Relaxed structures: P63/mmc Zr3Al3C5(0001) on P4/mmm BaNb4O6(001)

9 cells of Zr3Al3C5(0001) on 5 of BaNb4O6(001), with [1-100] along [110]; the film is strained by +2.1% and −1.8% in the plane and +0.0% along its normal. The learned potential PET-MAD placed the film on the substrate, for up to three pairs of terminations. DFT then relaxed up to 6 Å on each side of the interface, with the rest of the substrate held and the rest of the film rigid, and the same atoms of each slab alone.

The interface (27 Al, 10 Ba, 45 C, 40 Nb, 60 O and 27 Zr atoms), relaxed in r2SCAN+rVV10:
209
Lattice="4.1809 4.1809 0 -12.5426 8.3617 0 0 0 43.2" pbc="T T F"
O -2.095 2.09 7.455
O 2.086 2.09 7.455
O -6.276 6.27 7.455
O -2.095 6.27 7.455
O -6.276 10.451 7.455
Ba 0.002 0.001 7.562
Ba -4.179 4.182 7.562
Ba 0.002 4.182 7.562
Ba -8.36 8.363 7.562
Ba -4.179 8.363 7.562
O 0 2.092 9.401
O -2.093 4.18 9.401
O 2.088 4.18 9.401
O -8.362 6.273 9.401
O -4.181 6.273 9.401
O 0 6.273 9.401
O -10.454 8.361 9.401
O -6.273 8.361 9.401
O -2.092 8.361 9.401
O -8.362 10.454 9.401
Nb -2.09 2.091 9.495
Nb 2.091 2.091 9.495
Nb -6.271 6.272 9.495
Nb -2.09 6.272 9.495
Nb -6.271 10.453 9.495
Nb -0.002 2.088 11.534
Nb -6.269 4.183 11.534
O -4.181 4.178 11.509
Nb -2.089 4.183 11.534
O -0.001 4.178 11.509
Nb 2.092 4.183 11.534
O 4.18 4.178 11.509
Nb -8.364 6.269 11.534
Nb -4.183 6.269 11.534
Nb -0.002 6.269 11.534
Nb -10.45 8.364 11.534
O -8.362 8.359 11.509
Nb -6.269 8.364 11.534
O -4.181 8.359 11.509
Nb -8.364 10.45 11.534
Nb -2.09 2.09 13.548
Nb 2.09 2.09 13.548
Nb -6.271 6.271 13.548
Nb -2.09 6.271 13.548
Nb -6.271 10.452 13.548
O 0 2.09 13.64
O -6.271 4.181 13.64
O -2.09 4.181 13.64
O 2.09 4.181 13.64
O -8.362 6.271 13.64
O -4.181 6.271 13.64
O 0 6.271 13.64
O -10.452 8.362 13.64
O -6.271 8.362 13.64
O -8.362 10.452 13.64
Ba 0 0 15.627
O -2.09 2.09 15.627
O 2.09 2.09 15.627
Ba -4.181 4.181 15.627
Ba 0 4.181 15.627
O -6.271 6.271 15.627
O -2.09 6.271 15.627
Ba -8.362 8.362 15.627
Ba -4.181 8.362 15.627
O -6.271 10.452 15.627
O 0.001 6.273 17.546
O 0.004 2.079 17.637
O -6.27 4.192 17.602
O -2.088 4.18 17.59
O 2.091 4.181 17.628
O -4.187 6.292 17.613
O -10.433 8.363 17.645
O -8.359 10.469 17.645
Nb -2.085 2.086 17.69
Nb 2.091 2.093 17.719
O -8.362 6.271 17.662
Nb -6.28 6.284 17.714
Nb -2.096 6.276 17.683
O -6.283 8.369 17.661
Nb -6.266 10.452 17.731
Nb 0.001 6.267 19.625
O -0.005 0.008 19.736
Nb 0.013 2.082 19.733
Nb -6.268 4.184 19.688
O -4.173 4.19 19.663
Nb -2.091 4.178 19.668
O -0.012 4.172 19.683
Nb 2.076 4.186 19.733
Nb -4.178 6.279 19.695
Nb -10.447 8.37 19.734
O -4.182 8.362 19.727
Nb -8.364 10.463 19.735
Nb -8.347 6.262 19.77
O -8.36 8.364 19.753
Nb -6.281 8.38 19.767
Nb -2.193 2.158 21.631
Nb -2.076 6.262 21.6
Nb 2.068 2.093 21.679
Nb -6.196 6.186 21.677
O -0.036 6.284 21.686
Nb -6.313 10.477 21.697
O -6.05 4.122 21.805
O -2.053 4.207 21.841
O -0.041 2.014 21.892
O 1.887 4.209 21.856
O -8.332 6.071 21.91
O -4.147 6.401 21.856
O -10.245 8.358 21.883
O -6.401 8.354 21.916
O -8.409 10.701 21.877
Al -5.137 3.522 23.622
Al 0.24 1.963 23.735
Al -1.891 4.264 23.709
Al 1.35 4.946 23.706
Al -7.778 5.737 23.726
Al -4.213 6.666 23.71
Al -9.807 8.125 23.711
Al -6.554 8.734 23.747
Al -8.742 11.258 23.691
C -2.303 6.205 24.178
C -10.317 9.992 24.243
C -3.269 2.859 24.302
C -5.711 5.356 24.291
C -6.89 10.738 24.269
C -0.093 3.804 24.458
C 3.223 4.693 24.475
C -8.022 7.583 24.496
C -4.708 8.443 24.485
Zr -0.51 5.689 25.921
Zr -2.865 8.034 25.949
Zr -1.478 2.418 25.981
Zr 1.801 3.341 25.983
Zr -3.779 4.753 25.962
Zr -6.114 7.061 25.994
Zr -11.707 8.473 25.991
Zr -8.421 9.374 25.992
Zr -5.202 10.335 26.001
C 0.4 1.958 27.223
C -1.931 4.31 27.194
C 1.319 5.22 27.216
C -7.497 5.676 27.229
C -4.224 6.611 27.201
C -0.973 7.565 27.179
C -9.818 8.025 27.226
C -6.583 8.94 27.234
C -8.878 11.265 27.223
Zr -3.315 2.904 28.606
Zr -0.066 3.833 28.606
Zr 3.183 4.761 28.621
Zr -5.632 5.222 28.61
Zr -2.378 6.155 28.594
Zr -7.959 7.543 28.626
Zr -4.704 8.473 28.617
Zr -10.283 9.87 28.617
Zr -7.032 10.799 28.622
C -1.462 2.434 29.998
C 1.79 3.363 29.998
C -3.785 4.756 29.998
C -0.533 5.686 29.998
C -6.107 7.079 29.998
C -2.856 8.008 29.998
C -11.682 8.473 29.998
C -8.43 9.402 29.998
C -5.178 10.331 29.998
Zr 0.406 1.98 31.25
Zr -1.916 4.303 31.25
Zr 1.336 5.232 31.25
Zr -7.491 5.696 31.25
Zr -4.239 6.625 31.25
Zr -0.987 7.554 31.25
Zr -9.814 8.019 31.25
Zr -6.562 8.948 31.25
Zr -8.884 11.271 31.25
C -3.322 2.899 32.678
C -0.07 3.828 32.678
C 3.182 4.757 32.678
C -5.644 5.222 32.678
C -2.393 6.151 32.678
C -7.967 7.545 32.678
C -4.715 8.474 32.678
C -10.29 9.867 32.678
C -7.038 10.796 32.678
Al -1.462 2.437 33.556
Al 1.789 3.366 33.556
Al -3.785 4.759 33.556
Al -0.533 5.688 33.556
Al -6.108 7.082 33.556
Al -2.856 8.011 33.556
Al -11.682 8.476 33.556
Al -8.43 9.405 33.556
Al -5.179 10.334 33.556
C -1.462 2.442 35.523
C 1.79 3.372 35.523
C -3.785 4.765 35.523
C -0.533 5.694 35.523
C -6.108 7.088 35.523
C -2.856 8.017 35.523
C -11.682 8.482 35.523
C -8.43 9.411 35.523
C -5.179 10.34 35.523
Al -3.342 2.885 35.721
Al -0.091 3.814 35.721
Al 3.161 4.744 35.721
Al -5.665 5.208 35.721
Al -2.413 6.137 35.721
Al -7.988 7.531 35.721
Al -4.736 8.46 35.721
Al -10.31 9.853 35.721
Al -7.059 10.783 35.721

The strained slab of P63/mmc Zr3Al3C5(0001) alone (27 Al, 45 C and 27 Zr atoms), relaxed in r2SCAN+rVV10:
99
Lattice="4.1809 4.1809 0 -12.5426 8.3617 0 0 0 25.6" pbc="T T F"
Al 0.404 2.018 6.812
Al -1.919 4.34 6.812
Al 1.333 5.269 6.812
Al -7.494 5.734 6.812
Al -4.241 6.663 6.812
Al -0.99 7.593 6.812
Al -9.816 8.057 6.812
Al -6.565 8.986 6.812
Al -8.887 11.309 6.812
C -3.301 2.958 7.322
C -0.05 3.888 7.323
C 3.203 4.816 7.322
C -5.624 5.281 7.322
C -2.372 6.21 7.322
C -7.946 7.604 7.322
C -4.695 8.532 7.322
C -10.269 9.926 7.322
C -7.018 10.856 7.322
Zr -1.476 2.462 9.054
Zr 1.776 3.39 9.054
Zr -3.799 4.784 9.054
Zr -0.547 5.713 9.054
Zr -6.121 7.107 9.054
Zr -2.869 8.036 9.054
Zr -11.696 8.5 9.054
Zr -8.444 9.43 9.054
Zr -5.192 10.359 9.054
C 0.393 2.008 10.261
C -1.93 4.331 10.261
C 1.322 5.26 10.261
C -7.504 5.725 10.261
C -4.252 6.654 10.261
C -1.001 7.583 10.261
C -9.827 8.047 10.261
C -6.575 8.976 10.261
C -8.898 11.299 10.261
Zr -3.322 2.938 11.661
Zr -0.071 3.867 11.661
Zr 3.181 4.796 11.661
Zr -5.645 5.261 11.661
Zr -2.393 6.19 11.661
Zr -7.968 7.583 11.661
Zr -4.716 8.512 11.661
Zr -10.29 9.906 11.661
Zr -7.039 10.835 11.661
C -1.469 2.47 13.048
C 1.783 3.399 13.048
C -3.792 4.792 13.048
C -0.54 5.721 13.048
C -6.114 7.115 13.048
C -2.863 8.044 13.048
C -11.689 8.509 13.048
C -8.437 9.438 13.048
C -5.185 10.367 13.048
Zr 0.399 2.016 14.3
Zr -1.923 4.338 14.3
Zr 1.328 5.268 14.3
Zr -7.498 5.732 14.3
Zr -4.246 6.661 14.3
Zr -0.994 7.59 14.3
Zr -9.821 8.055 14.3
Zr -6.569 8.984 14.3
Zr -8.892 11.306 14.3
C -3.329 2.935 15.728
C -0.077 3.864 15.728
C 3.175 4.793 15.728
C -5.652 5.258 15.728
C -2.4 6.187 15.728
C -7.974 7.58 15.728
C -4.722 8.509 15.728
C -10.297 9.903 15.728
C -7.045 10.832 15.728
Al -1.469 2.472 16.606
Al 1.782 3.402 16.606
Al -3.792 4.795 16.606
Al -0.54 5.724 16.606
Al -6.115 7.118 16.606
Al -2.863 8.047 16.606
Al -11.689 8.511 16.606
Al -8.438 9.441 16.606
Al -5.186 10.37 16.606
C -1.469 2.478 18.573
C 1.782 3.407 18.573
C -3.792 4.801 18.573
C -0.54 5.73 18.573
C -6.115 7.124 18.573
C -2.863 8.053 18.573
C -11.689 8.517 18.573
C -8.437 9.446 18.573
C -5.186 10.376 18.573
Al -3.349 2.921 18.771
Al -0.098 3.85 18.771
Al 3.154 4.779 18.771
Al -5.672 5.244 18.771
Al -2.42 6.173 18.771
Al -7.995 7.567 18.771
Al -4.743 8.496 18.771
Al -10.318 9.889 18.771
Al -7.066 10.818 18.771

The interface (27 Al, 10 Ba, 45 C, 40 Nb, 60 O and 27 Zr atoms), relaxed in r2SCAN+rVV10:
209
Lattice="4.1809 4.1809 0 -12.5426 8.3617 0 0 0 43.2" pbc="T T F"
O -2.095 2.09 7.376
O 2.086 2.09 7.376
O -6.276 6.27 7.376
O -2.095 6.27 7.376
O -6.276 10.451 7.376
Ba 0.002 0.001 7.484
Ba -4.179 4.182 7.484
Ba 0.002 4.182 7.484
Ba -8.36 8.363 7.484
Ba -4.179 8.363 7.484
O 0 2.092 9.322
O -2.093 4.18 9.322
O 2.088 4.18 9.322
O -8.362 6.273 9.322
O -4.181 6.273 9.322
O 0 6.273 9.322
O -10.454 8.361 9.322
O -6.273 8.361 9.322
O -2.092 8.361 9.322
O -8.362 10.454 9.322
Nb -2.09 2.091 9.416
Nb 2.091 2.091 9.416
Nb -6.271 6.272 9.416
Nb -2.09 6.272 9.416
Nb -6.271 10.453 9.416
O -4.181 4.178 11.43
O -0.001 4.178 11.43
O 4.18 4.178 11.43
O -8.362 8.359 11.43
O -4.181 8.359 11.43
Nb -0.002 2.088 11.455
Nb -6.269 4.183 11.455
Nb -2.089 4.183 11.455
Nb 2.092 4.183 11.455
Nb -8.364 6.269 11.455
Nb -4.183 6.269 11.455
Nb -0.002 6.269 11.455
Nb -10.45 8.364 11.455
Nb -6.269 8.364 11.455
Nb -8.364 10.45 11.455
Nb -2.09 2.09 13.47
Nb 2.09 2.09 13.47
Nb -6.271 6.271 13.47
Nb -2.09 6.271 13.47
Nb -6.271 10.452 13.47
O 0 2.09 13.561
O -6.271 4.181 13.561
O -2.09 4.181 13.561
O 2.09 4.181 13.561
O -8.362 6.271 13.561
O -4.181 6.271 13.561
O 0 6.271 13.561
O -10.452 8.362 13.561
O -6.271 8.362 13.561
O -8.362 10.452 13.561
Ba 0 0 15.548
O -2.09 2.09 15.548
O 2.09 2.09 15.548
Ba -4.181 4.181 15.548
Ba 0 4.181 15.548
O -6.271 6.271 15.548
O -2.09 6.271 15.548
Ba -8.362 8.362 15.548
Ba -4.181 8.362 15.548
O -6.271 10.452 15.548
O -6.266 4.182 17.5
O 2.074 4.192 17.483
O -8.35 6.255 17.483
O 0.002 6.276 17.5
O -6.266 8.345 17.548
O -10.446 8.362 17.52
O -8.361 10.458 17.519
Nb -2.099 2.102 17.62
O -0.017 2.095 17.551
Nb 2.07 2.099 17.622
O -2.092 4.179 17.573
Nb -6.26 6.263 17.619
O -4.183 6.269 17.573
Nb -2.099 6.263 17.649
Nb -6.263 10.432 17.622
O -0.009 0.009 19.62
O -0.011 4.178 19.645
Nb 2.073 4.167 19.59
Nb -8.374 6.255 19.59
Nb -0.022 6.273 19.625
Nb -2.089 8.339 19.625
Nb -10.456 8.364 19.615
O -8.353 8.352 19.619
O -4.183 8.351 19.644
Nb -8.359 10.448 19.614
Nb 0.007 2.092 19.686
O -4.173 4.189 19.695
Nb -2.086 4.215 19.721
Nb -4.148 6.276 19.721
Nb -6.269 8.37 19.683
O 2.036 4.141 21.63
O -6.282 4.219 21.637
O -8.401 6.215 21.631
O 0.037 6.26 21.639
Nb -10.433 10.416 21.627
Nb -6.308 10.469 21.627
Nb -2.048 6.316 21.689
O -10.243 8.334 21.702
O -8.388 10.659 21.701
O 0.011 2.033 21.779
O -1.975 4.15 21.793
O -4.213 6.389 21.793
O -6.331 8.37 21.774
Nb -2.111 1.875 22.216
Nb -6.487 6.258 22.216
Al -1.688 4.309 23.718
Al -4.056 6.679 23.718
Al -9.596 8.091 23.676
Al -8.638 11.315 23.681
Al 0.466 2.038 23.863
Al -6.33 8.835 23.872
C -0.879 0.643 24.046
Al -4.914 3.454 23.992
C -2.146 6.221 23.952
C -7.726 7.489 24.046
C -10.126 9.987 23.952
C -6.743 10.784 23.954
C -3.024 2.849 24.062
C -5.519 5.344 24.061
C 0.068 3.854 24.235
C -4.514 8.435 24.235
Al 1.43 5.102 24.599
Al -7.447 5.617 24.597
Al -2.201 6.165 26.007
Al -10.092 9.928 25.975
Al -6.801 10.819 25.976
Al -0.699 0.577 26.072
Al -3.08 2.999 26.095
Al -0.024 3.732 26.14
Al -5.369 5.287 26.095
Al -7.792 7.667 26.072
Al -4.634 8.344 26.141
C -4.983 3.385 26.745
C 1.517 5.228 26.76
C -7.321 5.704 26.759
C -9.642 8.057 26.815
C -8.673 11.268 26.814
C 0.6 1.962 26.904
C -1.771 4.337 26.923
C -4.03 6.596 26.922
C -6.405 8.967 26.903
Zr 1.996 3.383 28.332
Zr -0.335 5.71 28.343
Zr -9.166 6.183 28.333
Zr -2.657 8.033 28.343
Zr -11.455 8.507 28.346
Zr -8.223 9.455 28.345
Zr -1.256 2.451 28.392
Zr -3.564 4.804 28.389
Zr -5.916 7.111 28.392
C -0.801 0.599 29.62
C -3.123 2.921 29.62
C 0.128 3.851 29.62
C -5.446 5.244 29.62
C -2.194 6.173 29.62
C -7.769 7.567 29.62
C -4.517 8.496 29.62
C -10.092 9.89 29.62
C -6.84 10.819 29.62
Zr 0.59 1.988 31.006
Zr -4.985 3.381 31.006
Zr -1.733 4.31 31.006
Zr 1.518 5.239 31.006
Zr -7.308 5.704 31.006
Zr -4.056 6.633 31.006
Zr -9.63 8.027 31.006
Zr -6.379 8.956 31.006
Zr -8.701 11.278 31.006
C -1.272 2.45 32.404
C 1.98 3.379 32.404
C -3.595 4.772 32.404
C -0.343 5.701 32.404
C -9.169 6.166 32.404
C -5.918 7.095 32.404
C -2.666 8.024 32.404
C -11.492 8.489 32.404
C -8.24 9.418 32.404
Zr -0.82 0.581 33.612
Zr -3.143 2.904 33.612
Zr 0.109 3.833 33.612
Zr -5.465 5.226 33.612
Zr -2.214 6.155 33.612
Zr -7.788 7.549 33.612
Zr -4.536 8.478 33.612
Zr -10.111 9.872 33.612
Zr -6.859 10.801 33.612
C 0.609 2.006 35.394
C -4.966 3.4 35.394
C -1.714 4.329 35.394
C 1.538 5.258 35.394
C -7.288 5.723 35.394
C -4.036 6.652 35.394
C -9.611 8.045 35.394
C -6.359 8.975 35.394
C -8.682 11.297 35.394
Al -1.265 2.456 35.83
Al 1.987 3.385 35.83
Al -3.587 4.779 35.83
Al -0.335 5.708 35.83
Al -9.162 6.172 35.83
Al -5.91 7.101 35.83
Al -2.658 8.03 35.83
Al -11.484 8.495 35.83
Al -8.233 9.424 35.83

The strained slab of P63/mmc Zr3Al3C5(0001) alone (27 Al, 45 C and 27 Zr atoms), relaxed in r2SCAN+rVV10:
99
Lattice="4.1809 4.1809 0 -12.5426 8.3617 0 0 0 25.6" pbc="T T F"
Al 0.555 1.956 6.814
Al -5.019 3.35 6.814
Al -1.767 4.279 6.814
Al 1.485 5.208 6.814
Al -7.342 5.672 6.814
Al -4.09 6.601 6.814
Al -9.664 7.995 6.814
Al -6.412 8.924 6.814
Al -8.735 11.247 6.814
C -0.811 0.589 7.008
C -3.134 2.912 7.008
C 0.119 3.841 7.008
C -5.456 5.235 7.008
C -2.204 6.164 7.008
C -7.779 7.558 7.008
C -4.527 8.486 7.008
C -10.101 9.88 7.008
C -6.85 10.809 7.008
Al -0.821 0.578 8.977
Al -3.143 2.901 8.977
Al 0.108 3.83 8.977
Al -5.466 5.223 8.977
Al -2.214 6.153 8.977
Al -7.789 7.546 8.977
Al -4.537 8.475 8.977
Al -10.112 9.869 8.977
Al -6.86 10.798 8.977
C 0.577 1.975 9.854
C -4.998 3.369 9.854
C -1.746 4.298 9.854
C 1.506 5.227 9.854
C -7.321 5.692 9.854
C -4.069 6.621 9.854
C -9.643 8.014 9.854
C -6.392 8.944 9.854
C -8.714 11.266 9.854
Zr -1.268 2.451 11.279
Zr 1.984 3.38 11.279
Zr -3.591 4.774 11.279
Zr -0.339 5.703 11.279
Zr -9.165 6.167 11.279
Zr -5.914 7.096 11.279
Zr -2.662 8.025 11.279
Zr -11.488 8.49 11.279
Zr -8.236 9.419 11.279
C -0.812 0.584 12.587
C -3.135 2.907 12.587
C 0.117 3.836 12.587
C -5.458 5.23 12.587
C -2.206 6.159 12.587
C -7.781 7.553 12.587
C -4.529 8.482 12.587
C -10.103 9.875 12.587
C -6.852 10.804 12.587
Zr 0.578 1.973 13.973
Zr -4.997 3.367 13.973
Zr -1.745 4.296 13.973
Zr 1.507 5.225 13.973
Zr -7.32 5.69 13.973
Zr -4.068 6.619 13.973
Zr -9.642 8.012 13.973
Zr -6.391 8.941 13.973
Zr -8.713 11.264 13.973
C -1.284 2.435 15.371
C 1.968 3.364 15.371
C -3.607 4.758 15.371
C -0.355 5.687 15.371
C -9.181 6.151 15.371
C -5.929 7.08 15.371
C -2.678 8.01 15.371
C -11.504 8.474 15.371
C -8.252 9.403 15.371
Zr -0.832 0.567 16.579
Zr -3.154 2.889 16.579
Zr 0.097 3.818 16.579
Zr -5.477 5.212 16.579
Zr -2.225 6.141 16.579
Zr -7.8 7.535 16.579
Zr -4.548 8.464 16.579
Zr -10.123 9.857 16.579
Zr -6.871 10.786 16.579
C 0.597 1.992 18.36
C -4.977 3.386 18.36
C -1.726 4.315 18.36
C 1.526 5.244 18.36
C -7.3 5.708 18.36
C -4.048 6.637 18.36
C -9.623 8.031 18.36
C -6.371 8.96 18.36
C -8.694 11.283 18.36
Al -1.276 2.442 18.796
Al 1.976 3.371 18.796
Al -3.599 4.764 18.796
Al -0.347 5.693 18.796
Al -9.174 6.158 18.796
Al -5.922 7.087 18.796
Al -2.67 8.016 18.796
Al -11.496 8.481 18.796
Al -8.244 9.41 18.796

The interface (27 Al, 10 Ba, 45 C, 40 Nb, 60 O and 27 Zr atoms), relaxed in r2SCAN+rVV10:
209
Lattice="4.1809 4.1809 0 -12.5426 8.3617 0 0 0 43.2" pbc="T T F"
O 0 2.088 7.192
O -6.273 4.181 7.189
O -2.092 4.181 7.189
O 2.089 4.181 7.189
O -8.362 6.269 7.192
O -4.181 6.269 7.192
O 0 6.269 7.192
O -10.454 8.362 7.189
O -6.273 8.362 7.189
O -8.362 10.45 7.192
Nb -2.084 2.096 7.311
Nb 2.097 2.096 7.311
Nb -6.265 6.277 7.311
Nb -2.084 6.277 7.311
Nb -6.265 10.458 7.311
Nb 0.002 2.088 9.245
Nb -2.087 4.172 9.246
Nb 2.094 4.172 9.246
Nb -8.36 6.269 9.245
Nb -4.179 6.269 9.245
Nb 0.002 6.269 9.245
Nb -10.449 8.353 9.246
Nb -6.268 8.353 9.246
Nb -2.087 8.353 9.246
Nb -8.36 10.45 9.245
O -4.178 4.178 9.351
O 0.003 4.178 9.351
O -8.359 8.359 9.351
O -4.178 8.359 9.351
O -8.359 12.54 9.351
Nb -2.089 2.09 11.333
Nb 2.092 2.09 11.333
Nb -6.27 6.271 11.333
Nb -2.089 6.271 11.333
Nb -6.27 10.452 11.333
O 0 2.087 11.404
O -6.27 4.18 11.405
O -2.089 4.18 11.405
O 2.092 4.18 11.405
O -8.361 6.268 11.404
O -4.181 6.268 11.404
O 0 6.268 11.404
O -10.451 8.361 11.405
O -6.27 8.361 11.405
O -8.361 10.448 11.404
Ba 0 0 13.38
O -2.09 2.09 13.38
O 2.09 2.09 13.38
Ba -4.181 4.181 13.38
Ba 0 4.181 13.38
O -6.271 6.271 13.38
O -2.09 6.271 13.38
Ba -8.362 8.362 13.38
Ba -4.181 8.362 13.38
O -6.271 10.452 13.38
O 0 2.09 15.367
O -6.271 4.181 15.367
O -2.09 4.181 15.367
O 2.09 4.181 15.367
O -8.362 6.271 15.367
O -4.181 6.271 15.367
O 0 6.271 15.367
O -10.452 8.362 15.367
O -6.271 8.362 15.367
O -8.362 10.452 15.367
Nb -2.09 2.09 15.459
Nb 2.09 2.09 15.459
Nb -6.271 6.271 15.459
Nb -2.09 6.271 15.459
Nb -6.271 10.452 15.459
Nb -0.009 2.09 17.47
Nb -6.273 4.194 17.476
O -4.183 4.182 17.477
Nb -2.091 4.172 17.47
O 0 4.181 17.477
Nb 2.09 4.188 17.471
Nb -8.363 6.273 17.492
Nb -4.196 6.273 17.476
Nb 0.006 6.271 17.472
Nb -10.451 8.347 17.476
O -8.361 8.363 17.485
Nb -6.27 8.361 17.491
O -4.18 8.362 17.485
Nb -8.349 10.45 17.476
O -8.361 12.54 17.477
Nb -2.09 2.091 19.528
Nb 2.087 2.098 19.546
Nb -2.083 6.268 19.547
O -0.008 2.08 19.566
O -6.271 4.188 19.603
O -2.101 4.173 19.566
O 2.095 4.191 19.581
O -8.356 6.273 19.588
Nb -6.279 6.288 19.557
O -4.185 6.259 19.594
O 0.01 6.277 19.581
O -10.464 8.358 19.593
O -6.27 8.368 19.587
Nb -6.254 10.445 19.556
O -8.354 10.453 19.602
O 2.008 2.142 21.453
Ba -0.029 4.151 21.47
O -2.036 6.187 21.455
Ba -4.166 8.318 21.516
Ba -8.404 8.379 21.513
Ba 0.003 0.025 21.615
Ba -4.154 4.181 21.614
O -2.044 2.139 21.66
O -6.36 6.451 21.661
O -6.095 10.366 21.66
Al -2.006 2.179 23.618
Al -6.548 6.711 23.613
Al -5.837 10.181 23.613
C -8.062 5.505 24.116
C -7.042 8.666 24.116
C -0.116 1.787 24.209
Al 1.341 3.089 24.163
C -2.399 4.069 24.209
C 0.813 5.001 24.15
Al -1.1 5.527 24.157
C -4.699 6.435 24.262
C -1.45 7.411 24.335
C -10.293 7.848 24.262
C -9.317 11.099 24.335
Al -3.34 7.812 24.426
Al -8.917 9.209 24.424
Al -4.263 4.568 24.591
Al -12.161 8.287 24.592
Al -8.022 5.62 26.122
Al -6.928 8.706 26.122
Al -0.159 1.879 26.205
Al -2.307 4.026 26.205
Al 0.88 5.067 26.155
Al -4.817 6.486 26.237
Al -10.241 7.73 26.237
Al -1.483 7.312 26.291
Al -9.415 11.064 26.292
C -4.245 4.572 26.944
C -12.156 8.303 26.944
C 1.292 3.192 27.042
C -0.995 5.478 27.043
C -3.357 7.852 26.971
C -8.877 9.191 26.972
C -1.947 2.239 27.095
C -6.601 6.902 27.079
C -5.646 10.127 27.079
Zr -3.773 2.721 28.511
Zr -0.52 3.664 28.52
Zr 2.718 4.593 28.511
Zr -6.119 5.059 28.497
Zr -2.859 5.968 28.497
Zr -8.411 7.377 28.506
Zr -5.169 8.316 28.506
Zr -10.758 9.687 28.497
Zr -7.487 10.607 28.497
C -0.072 1.79 29.786
C -2.395 4.113 29.786
C 0.857 5.042 29.786
C -7.969 5.507 29.786
C -4.718 6.436 29.786
C -1.466 7.365 29.786
C -10.292 7.829 29.786
C -7.04 8.758 29.786
C -9.363 11.081 29.786
Zr -1.934 2.25 31.172
Zr 1.318 3.179 31.172
Zr -4.256 4.573 31.172
Zr -1.005 5.502 31.172
Zr -6.579 6.896 31.172
Zr -3.327 7.825 31.172
Zr -12.154 8.289 31.172
Zr -8.902 9.218 31.172
Zr -5.65 10.147 31.172
C -3.795 2.712 32.57
C -0.544 3.641 32.57
C 2.708 4.57 32.57
C -6.118 5.035 32.57
C -2.866 5.964 32.57
C -8.441 7.357 32.57
C -5.189 8.286 32.57
C -10.763 9.68 32.57
C -7.512 10.609 32.57
Zr -0.091 1.772 33.778
Zr -2.414 4.095 33.778
Zr 0.838 5.024 33.778
Zr -7.989 5.489 33.778
Zr -4.737 6.418 33.778
Zr -1.485 7.347 33.778
Zr -10.311 7.811 33.778
Zr -7.059 8.741 33.778
Zr -9.382 11.063 33.778
C -1.914 2.269 35.559
C 1.338 3.198 35.559
C -4.237 4.592 35.559
C -0.985 5.521 35.559
C -6.56 6.914 35.559
C -3.308 7.843 35.559
C -12.134 8.308 35.559
C -8.882 9.237 35.559
C -5.631 10.166 35.559
Al -3.788 2.719 35.995
Al -0.536 3.648 35.995
Al 2.716 4.577 35.995
Al -6.11 5.041 35.995
Al -2.859 5.97 35.995
Al -8.433 7.364 35.995
Al -5.181 8.293 35.995
Al -10.756 9.687 35.995
Al -7.504 10.616 35.995
